Computed properties of HfV2O (Cmmm)

This crystal was derived from HfTi2O (Cmmm; itself a constructed crystal) by replacing Ti by V.

We optimised the atoms and lattice with plane-wave r2SCAN in our DFT code, keeping the symmetry. For comparison we relaxed it with the hybrid HSE06 (our DFT code), PBEsol (our DFT code) and the machine-learned potential MACE-MPA-0.

Computing times, on virtual CPUs of a shared AMD EPYC server
Method | k-points | One run
r2SCAN (our DFT code) | 10×10×13 | 89 s on 1 CPU
PBEsol (our DFT code) | 10×10×13 | 59 s on 1 CPU
r2SCAN+SOC (VASP) | 10×10×13 | not given
LAK (VASP) | 10×10×13 | not given
HSE06 (our DFT code) | 8×8×11 | 43 s on 6 CPUs
MACE-MPA-0 | n/a | under 1 s on 1 CPU
PBEsol+DMFT (w2dynamics) | 16×12×12 | not given
One run is the wall time to compute the 4-atom cell from scratch, at fixed geometry with those k-points, plus any analysis of its bands, orbitals and charges, which differs between methods. DMFT's k-points and times are for primitive cells, which can have fewer atoms, and one run covers its bands and all the iterations of its loop.

A machine-learned potential finds that this structure, once disturbed, distorts and gains at least 11 meV per atom. r2SCAN: This metal's phonons change too much with the k-mesh or smearing to give. r2SCAN tends to overstate a metal's moments. The Fermi velocity is from interpolated bands, which at times puts it 10 to 20% too low. HSE06 tends to make a metal's bands too wide and its moments too large, so a GGA is often nearer to measurement. The density of states is a broadened average over interpolated bands, and can be 20% or more from the value at the Fermi level itself. The spins were started parallel, and another order may lie lower.

The crystal is orthorhombic (Cmmm). Its primitive cell in POSCAR format:
HfV2O
1.0
2.2282 -3.9978 0
2.2282 3.9978 0
0 0 2.9627
O V Hf
1 2 1
Direct
0.5 0.5 0
0.6787 0.3213 0.5
0.3213 0.6787 0.5
0 0 0

At 0 K, r2SCAN finds it unstable, with imaginary vibration at the zone centre (down to 160i cm⁻¹).

Property | r2SCAN | HSE06 | PBEsol | MACE-MPA-0
Formation energy (eV/atom) | −1.173 | −1.154 | −1.115 | n/a
Spin moment per atom (μB) | 0.26 | 0.24 | 0.07 | n/a
Volume per atom (Å³) | 13.20 | 13.15 | 12.85 | 14.62
Density of states at E_F (states/eV per atom) | 0.69 | 0.39 | 1.05 | n/a
Highest phonon at Γ (cm⁻¹) | n/a | n/a | 469 | 400
Mean Fermi velocity (10⁵ m/s) | 2.9 | n/a | 2.1 | n/a

It has no band gap in r2SCAN, and the states at the Fermi level are mainly V d. It has none in HSE06 either. Dynamical mean-field theory (PBEsol+DMFT in w2dynamics; U = 5.8 eV and J = 0.64 eV on V d; a static U of 8 eV on O p) describes the paramagnet at 600 K. Such results depend on U and J, and some true Mott insulators stay metals. The paramagnet is a Fermi liquid. It has a mass enhancement of 1.4 and no large unscreened d moment.